Relaxed structures from a DFT study of CH3CH(CH3)NCCH2 adsorbed on Ni/Si-terminated NiSi(111)

They can include metastable forms and reference structures, such as a clean host or a free molecule. Learned potentials proposed many of the starting structures, and made any amorphous part.

A slab (C5H9NNi42Si48), relaxed in rev-vdW-DF2 with the first 51 atoms held:
105
Lattice="12.2077 0 0 -3.6401 9.4845 0 0 0 27.5" pbc="T T F"
Si 10.925 0.632 6
Si 5.643 3.794 6
Si 0.36 6.955 6
Ni 10.224 2.833 6.214
Ni 4.942 5.995 6.214
Ni -0.341 9.156 6.214
Si 5.426 0.475 6.349
Si 0.144 3.637 6.349
Si 7.069 6.798 6.349
Si 1.746 1.488 6.425
Si 8.671 4.65 6.425
Si 3.389 7.811 6.425
Ni 3.874 2.291 6.56
Ni -1.409 5.453 6.56
Ni 5.516 8.614 6.56
Si 8.455 1.331 6.774
Si 3.172 4.492 6.774
Si -2.11 7.654 6.774
Ni 6.365 2.25 7.511
Ni 1.083 5.412 7.511
Ni 8.008 8.573 7.511
Ni -0.119 1.743 7.78
Ni 6.806 4.905 7.78
Ni 1.523 8.066 7.78
Si 9.998 2.662 8.517
Si 4.716 5.824 8.517
Si -0.567 8.985 8.517
Ni 2.372 1.702 8.731
Ni 9.297 4.863 8.731
Ni 4.015 8.025 8.731
Si 6.102 0.357 8.942
Si 4.499 2.505 8.866
Si 0.82 3.518 8.942
Si -0.783 5.667 8.866
Si 7.745 6.68 8.942
Si 6.142 8.828 8.866
Ni 8.229 1.16 9.077
Ni 2.947 4.321 9.077
Ni -2.336 7.483 9.077
Si 0.603 0.2 9.291
Si 7.528 3.361 9.291
Si 2.246 6.522 9.291
Ni 10.721 1.119 10.028
Ni 5.438 4.28 10.028
Ni 0.156 7.441 10.028
Ni 4.236 0.612 10.296
Ni -1.046 3.773 10.296
Ni 5.879 6.934 10.296
Si 2.147 1.531 11.033
Si 9.072 4.692 11.033
Si 3.789 7.854 11.033
Ni 1.45 3.722 11.177
Ni 8.356 6.895 11.24
Ni 6.707 0.57 11.279
Si 8.853 1.361 11.419
Si 3.579 4.542 11.383
Si -1.715 7.658 11.392
Si 5.159 2.385 11.47
Si -0.099 5.522 11.475
Si 6.813 8.703 11.464
Ni 0.39 0.045 11.617
Ni 7.288 3.175 11.588
Ni 2.02 6.334 11.578
Si 6.597 5.392 11.793
Si 1.331 8.545 11.793
Si -0.325 2.243 11.866
Ni 4.489 6.326 12.546
Ni -0.795 9.433 12.524
Ni 9.762 3.144 12.582
Ni 3.259 2.667 12.766
Ni -2 5.745 12.802
Ni 4.932 8.95 12.864
Si 1.292 3.588 13.539
Si 8.189 6.561 13.624
Si 6.484 0.294 13.678
Ni 5.638 2.49 13.746
Ni 0.445 5.742 13.723
Ni 7.379 8.83 13.68
Si 7.797 3.163 13.944
Si 2.581 6.438 13.934
Si 9.528 1.238 14.009
Si 4.186 4.429 13.972
Ni 6.402 5.014 13.982
Si -1.058 7.493 13.997
Ni 1.111 8.241 13.987
Si -2.649 9.276 13.996
Ni -0.474 1.974 14.157
Si 5.843 7.238 14.25
Si 3.922 1.007 14.259
Si -1.098 4.157 14.265
C 1.474 0.921 15.444
N 2.784 1.203 15.686
C 0.362 1.47 16.127
H 11.704 0.825 16.284
H 3.994 3.692 16.553
H 5.331 1.557 16.745
H 2.22 3.679 16.705
H 0.496 2.243 16.89
C 3.176 1.727 17.022
C 3.15 3.254 17.108
H 4.554 0.07 17.362
C 4.543 1.169 17.411
H 2.423 1.324 17.722
H 3.244 3.567 18.16
H 4.792 1.478 18.437

A slab (C5H9NNi42Si48), relaxed in rev-vdW-DF2 with the first 51 atoms held:
105
Lattice="12.2077 0 0 -3.6401 9.4845 0 0 0 27.5" pbc="T T F"
Si 10.925 0.632 6
Si 5.643 3.794 6
Si 0.36 6.955 6
Ni 10.224 2.833 6.214
Ni 4.942 5.995 6.214
Ni -0.341 9.156 6.214
Si 5.426 0.475 6.349
Si 0.144 3.637 6.349
Si 7.069 6.798 6.349
Si 1.746 1.488 6.425
Si 8.671 4.65 6.425
Si 3.389 7.811 6.425
Ni 3.874 2.291 6.56
Ni -1.409 5.453 6.56
Ni 5.516 8.614 6.56
Si 8.455 1.331 6.774
Si 3.172 4.492 6.774
Si -2.11 7.654 6.774
Ni 6.365 2.25 7.511
Ni 1.083 5.412 7.511
Ni 8.008 8.573 7.511
Ni -0.119 1.743 7.78
Ni 6.806 4.905 7.78
Ni 1.523 8.066 7.78
Si 9.998 2.662 8.517
Si 4.716 5.824 8.517
Si -0.567 8.985 8.517
Ni 2.372 1.702 8.731
Ni 9.297 4.863 8.731
Ni 4.015 8.025 8.731
Si 6.102 0.357 8.942
Si 4.499 2.505 8.866
Si 0.82 3.518 8.942
Si -0.783 5.667 8.866
Si 7.745 6.68 8.942
Si 6.142 8.828 8.866
Ni 8.229 1.16 9.077
Ni 2.947 4.321 9.077
Ni -2.336 7.483 9.077
Si 0.603 0.2 9.291
Si 7.528 3.361 9.291
Si 2.246 6.522 9.291
Ni 10.721 1.119 10.028
Ni 5.438 4.28 10.028
Ni 0.156 7.441 10.028
Ni 4.236 0.612 10.296
Ni -1.046 3.773 10.296
Ni 5.879 6.934 10.296
Si 2.147 1.531 11.033
Si 9.072 4.692 11.033
Si 3.789 7.854 11.033
Ni 6.723 0.575 11.242
Ni 1.438 3.714 11.235
Ni 8.365 6.885 11.215
Si 8.863 1.348 11.412
Si 3.575 4.507 11.416
Si -1.722 7.672 11.398
Si 5.169 2.379 11.482
Si -0.118 5.531 11.463
Si 6.829 8.686 11.502
Ni 0.396 0.019 11.587
Ni 7.299 3.171 11.586
Ni 2.027 6.332 11.573
Si 1.362 8.553 11.743
Si -0.354 2.235 11.787
Si 6.624 5.397 11.799
Ni 4.507 6.299 12.539
Ni 9.731 3.148 12.558
Ni -0.814 9.412 12.587
Ni 3.268 2.594 12.838
Ni -1.992 5.79 12.857
Ni 4.946 8.94 12.854
Si 6.549 0.297 13.64
Si 1.234 3.4 13.613
Si 8.222 6.657 13.63
Ni 5.694 2.51 13.729
Ni 0.485 5.651 13.676
Ni 7.43 8.906 13.727
Si 2.615 6.336 13.926
Ni 1.221 8.17 13.905
Si 0.955 0.414 13.971
Si 9.435 1.245 14.043
Ni -0.625 1.973 13.984
Si 7.825 3.235 13.953
Si 4.225 4.386 14.005
Ni 6.42 5.052 13.988
Si -0.952 7.456 14.019
Si -1.125 4.147 14.245
Si 5.885 7.271 14.224
Si 4.122 0.919 14.296
C 2.035 0.001 15.472
N -1.429 8.142 15.633
C 3.021 0.93 16.008
H 2.693 1.97 16.134
H -2.125 5.655 16.564
H 0.417 6.125 16.567
H 3.617 0.574 16.857
H 1.009 7.764 16.908
C -1.168 7.568 16.983
H 8.962 6.92 17.136
C 0.244 7.021 17.181
C -2.235 6.505 17.258
H -1.325 8.404 17.684
H 0.381 6.746 18.238
H -2.13 6.12 18.283

A slab (C5H9NNi42Si48), relaxed in rev-vdW-DF2 with the first 51 atoms held:
105
Lattice="12.2077 0 0 -3.6401 9.4845 0 0 0 27.5" pbc="T T F"
Si 10.925 0.632 6
Si 5.643 3.794 6
Si 0.36 6.955 6
Ni 10.224 2.833 6.214
Ni 4.942 5.995 6.214
Ni -0.341 9.156 6.214
Si 5.426 0.475 6.349
Si 0.144 3.637 6.349
Si 7.069 6.798 6.349
Si 1.746 1.488 6.425
Si 8.671 4.65 6.425
Si 3.389 7.811 6.425
Ni 3.874 2.291 6.56
Ni -1.409 5.453 6.56
Ni 5.516 8.614 6.56
Si 8.455 1.331 6.774
Si 3.172 4.492 6.774
Si -2.11 7.654 6.774
Ni 6.365 2.25 7.511
Ni 1.083 5.412 7.511
Ni 8.008 8.573 7.511
Ni -0.119 1.743 7.78
Ni 6.806 4.905 7.78
Ni 1.523 8.066 7.78
Si 9.998 2.662 8.517
Si 4.716 5.824 8.517
Si -0.567 8.985 8.517
Ni 2.372 1.702 8.731
Ni 9.297 4.863 8.731
Ni 4.015 8.025 8.731
Si 6.102 0.357 8.942
Si 4.499 2.505 8.866
Si 0.82 3.518 8.942
Si -0.783 5.667 8.866
Si 7.745 6.68 8.942
Si 6.142 8.828 8.866
Ni 8.229 1.16 9.077
Ni 2.947 4.321 9.077
Ni -2.336 7.483 9.077
Si 0.603 0.2 9.291
Si 7.528 3.361 9.291
Si 2.246 6.522 9.291
Ni 10.721 1.119 10.028
Ni 5.438 4.28 10.028
Ni 0.156 7.441 10.028
Ni 4.236 0.612 10.296
Ni -1.046 3.773 10.296
Ni 5.879 6.934 10.296
Si 2.147 1.531 11.033
Si 9.072 4.692 11.033
Si 3.789 7.854 11.033
Ni 6.72 0.554 11.236
Ni 1.441 3.722 11.22
Ni 8.364 6.897 11.242
Si 8.858 1.349 11.414
Si 3.563 4.508 11.401
Si -1.705 7.663 11.41
Si 5.164 2.372 11.464
Si -0.097 5.523 11.503
Si 6.813 8.703 11.477
Ni 0.374 0.009 11.586
Ni 7.31 3.172 11.576
Ni 2.038 6.339 11.585
Si 6.642 5.391 11.745
Si -0.302 2.235 11.799
Si 1.295 8.556 11.783
Ni 9.789 3.138 12.542
Ni -0.834 9.463 12.542
Ni 4.465 6.247 12.589
Ni 4.915 8.919 12.829
Ni 3.293 2.639 12.871
Ni -1.979 5.778 12.856
Si 6.523 0.235 13.613
Si 1.299 3.5 13.64
Si 8.19 6.612 13.641
Ni 5.77 2.487 13.675
Ni 0.5 5.739 13.731
Ni 7.337 8.828 13.723
Si 7.896 3.172 13.936
Ni 6.502 5.002 13.907
Si 0.902 0.06 13.951
Si 9.513 1.222 14.003
Ni -0.498 1.884 13.988
Si 2.593 6.71 13.976
Si -1.127 7.568 14.047
Ni 1.024 8.282 13.977
Si 4.332 4.299 14.056
Si 4.159 0.965 14.201
Si -1.042 4.103 14.226
Si 5.768 7.237 14.282
C 3.682 6.327 15.486
N 3.856 4.992 15.696
C 4.659 7.289 15.978
H 4.314 8.328 16.048
H 5.195 2.614 16.377
H 3.462 2.547 16.817
H 5.251 6.996 16.852
C 4.348 4.519 17.025
C 4.434 3.002 17.069
H 5.361 4.928 17.199
H 2.388 4.599 17.943
H 4.709 2.682 18.085
C 3.388 5.028 18.103
H 3.295 6.122 18.09
H 3.747 4.722 19.096

A slab (C5H9NNi42Si48), relaxed in rev-vdW-DF2 with the first 51 atoms held:
105
Lattice="12.2077 0 0 -3.6401 9.4845 0 0 0 27.5" pbc="T T F"
Si 10.925 0.632 6
Si 5.643 3.794 6
Si 0.36 6.955 6
Ni 10.224 2.833 6.214
Ni 4.942 5.995 6.214
Ni -0.341 9.156 6.214
Si 5.426 0.475 6.349
Si 0.144 3.637 6.349
Si 7.069 6.798 6.349
Si 1.746 1.488 6.425
Si 8.671 4.65 6.425
Si 3.389 7.811 6.425
Ni 3.874 2.291 6.56
Ni -1.409 5.453 6.56
Ni 5.516 8.614 6.56
Si 8.455 1.331 6.774
Si 3.172 4.492 6.774
Si -2.11 7.654 6.774
Ni 6.365 2.25 7.511
Ni 1.083 5.412 7.511
Ni 8.008 8.573 7.511
Ni -0.119 1.743 7.78
Ni 6.806 4.905 7.78
Ni 1.523 8.066 7.78
Si 9.998 2.662 8.517
Si 4.716 5.824 8.517
Si -0.567 8.985 8.517
Ni 2.372 1.702 8.731
Ni 9.297 4.863 8.731
Ni 4.015 8.025 8.731
Si 6.102 0.357 8.942
Si 4.499 2.505 8.866
Si 0.82 3.518 8.942
Si -0.783 5.667 8.866
Si 7.745 6.68 8.942
Si 6.142 8.828 8.866
Ni 8.229 1.16 9.077
Ni 2.947 4.321 9.077
Ni -2.336 7.483 9.077
Si 0.603 0.2 9.291
Si 7.528 3.361 9.291
Si 2.246 6.522 9.291
Ni 10.721 1.119 10.028
Ni 5.438 4.28 10.028
Ni 0.156 7.441 10.028
Ni 4.236 0.612 10.296
Ni -1.046 3.773 10.296
Ni 5.879 6.934 10.296
Si 2.147 1.531 11.033
Si 9.072 4.692 11.033
Si 3.789 7.854 11.033
Ni 6.723 0.571 11.237
Ni 8.38 6.881 11.22
Ni 1.423 3.726 11.269
Si 8.854 1.353 11.393
Si 3.572 4.487 11.419
Si -1.691 7.682 11.417
Si 5.192 2.369 11.523
Si -0.113 5.543 11.465
Si 6.831 8.691 11.461
Ni 7.33 3.19 11.592
Ni 2.021 6.331 11.584
Ni -3.243 9.483 11.564
Si -0.313 2.215 11.775
Si 6.603 5.397 11.777
Si 1.337 8.556 11.794
Ni 4.469 6.284 12.531
Ni 9.739 3.124 12.6
Ni -0.779 9.474 12.561
Ni -2.008 5.784 12.824
Ni 4.941 8.884 12.805
Ni 3.301 2.61 12.885
Si 6.618 0.318 13.646
Si 8.188 6.593 13.612
Si 1.223 3.425 13.664
Ni 0.418 5.658 13.7
Ni 7.389 8.817 13.684
Ni 5.837 2.558 13.762
Si 0.944 0.026 13.932
Si 9.51 1.145 13.915
Ni -0.502 1.835 13.948
Ni 6.384 5.06 13.945
Si 2.565 6.349 13.937
Si -1.044 7.556 14.012
Ni 1.168 8.195 13.985
Si 7.995 3.416 14.13
Si 4.212 4.395 14.051
Si 4.275 0.934 14.231
Si 5.827 7.236 14.227
Si -1.196 4.117 14.257
C 8.868 3.674 15.829
N 10.226 3.992 15.844
H 0.762 4.46 16.509
H 7.023 3.258 16.777
H -0.256 5.893 16.805
H -0.181 2.135 16.911
C 8.084 3.468 16.918
C -0.033 4.873 17.149
C -1.277 3.991 17.151
H 10.374 1.912 17.542
C -0.946 2.56 17.582
H 8.442 3.502 17.949
H 10.222 4.432 17.872
H 0.365 4.932 18.173
H -0.55 2.546 18.608

A slab (C5H9NNi42Si48), relaxed in rev-vdW-DF2 with the first 51 atoms held:
105
Lattice="12.2077 0 0 -3.6401 9.4845 0 0 0 27.5" pbc="T T F"
Si 10.925 0.632 6
Si 5.643 3.794 6
Si 0.36 6.955 6
Ni 10.224 2.833 6.214
Ni 4.942 5.995 6.214
Ni -0.341 9.156 6.214
Si 5.426 0.475 6.349
Si 0.144 3.637 6.349
Si 7.069 6.798 6.349
Si 1.746 1.488 6.425
Si 8.671 4.65 6.425
Si 3.389 7.811 6.425
Ni 3.874 2.291 6.56
Ni -1.409 5.453 6.56
Ni 5.516 8.614 6.56
Si 8.455 1.331 6.774
Si 3.172 4.492 6.774
Si -2.11 7.654 6.774
Ni 6.365 2.25 7.511
Ni 1.083 5.412 7.511
Ni 8.008 8.573 7.511
Ni -0.119 1.743 7.78
Ni 6.806 4.905 7.78
Ni 1.523 8.066 7.78
Si 9.998 2.662 8.517
Si 4.716 5.824 8.517
Si -0.567 8.985 8.517
Ni 2.372 1.702 8.731
Ni 9.297 4.863 8.731
Ni 4.015 8.025 8.731
Si 6.102 0.357 8.942
Si 4.499 2.505 8.866
Si 0.82 3.518 8.942
Si -0.783 5.667 8.866
Si 7.745 6.68 8.942
Si 6.142 8.828 8.866
Ni 8.229 1.16 9.077
Ni 2.947 4.321 9.077
Ni -2.336 7.483 9.077
Si 0.603 0.2 9.291
Si 7.528 3.361 9.291
Si 2.246 6.522 9.291
Ni 10.721 1.119 10.028
Ni 5.438 4.28 10.028
Ni 0.156 7.441 10.028
Ni 4.236 0.612 10.296
Ni -1.046 3.773 10.296
Ni 5.879 6.934 10.296
Si 2.147 1.531 11.033
Si 9.072 4.692 11.033
Si 3.789 7.854 11.033
Ni 6.735 0.554 11.168
Ni 1.429 3.739 11.235
Ni 8.352 6.895 11.269
Si 8.862 1.365 11.406
Si 3.566 4.516 11.38
Si -1.711 7.679 11.415
Si 5.182 2.363 11.459
Si -0.111 5.543 11.471
Si 6.797 8.706 11.484
Ni 0.367 0.009 11.588
Ni 7.306 3.172 11.583
Ni 2.034 6.375 11.619
Si -0.326 2.228 11.793
Si 6.625 5.386 11.77
Si 1.304 8.567 11.894
Ni 9.777 3.158 12.544
Ni 4.509 6.278 12.515
Ni -0.816 9.464 12.588
Ni 3.271 2.612 12.778
Ni 4.892 8.971 12.815
Ni -1.993 5.793 12.864
Si 6.566 0.457 13.501
Si 1.259 3.424 13.617
Ni 5.721 2.596 13.704
Ni 0.461 5.697 13.688
Si 8.135 6.634 13.675
Ni 7.299 8.838 13.744
Si 0.875 0.04 13.946
Si 7.877 3.24 13.946
Ni 6.427 5.048 13.947
Si 9.472 1.264 14.025
Ni -0.523 1.876 13.988
Si 4.232 4.353 13.971
Si 2.652 6.133 13.998
Si -1.085 7.559 14.041
Si 4.144 1.05 14.219
Si -1.085 4.095 14.247
Ni 1.065 8.342 14.2
Si 5.654 7.298 14.271
C 3.202 7.257 15.444
N 2.238 8.059 15.806
C 4.607 7.229 15.95
H 4.863 6.267 16.421
H 7.54 0.666 16.521
H 5.913 1.384 16.468
H 4.867 8.052 16.63
C 6.558 0.684 17.019
H 0.222 9.453 17.047
C 2.286 8.78 17.104
H 0.435 7.829 17.748
C 0.874 8.835 17.683
H 2.908 8.155 17.769
H 6.697 1.081 18.037
H 0.898 9.276 18.69
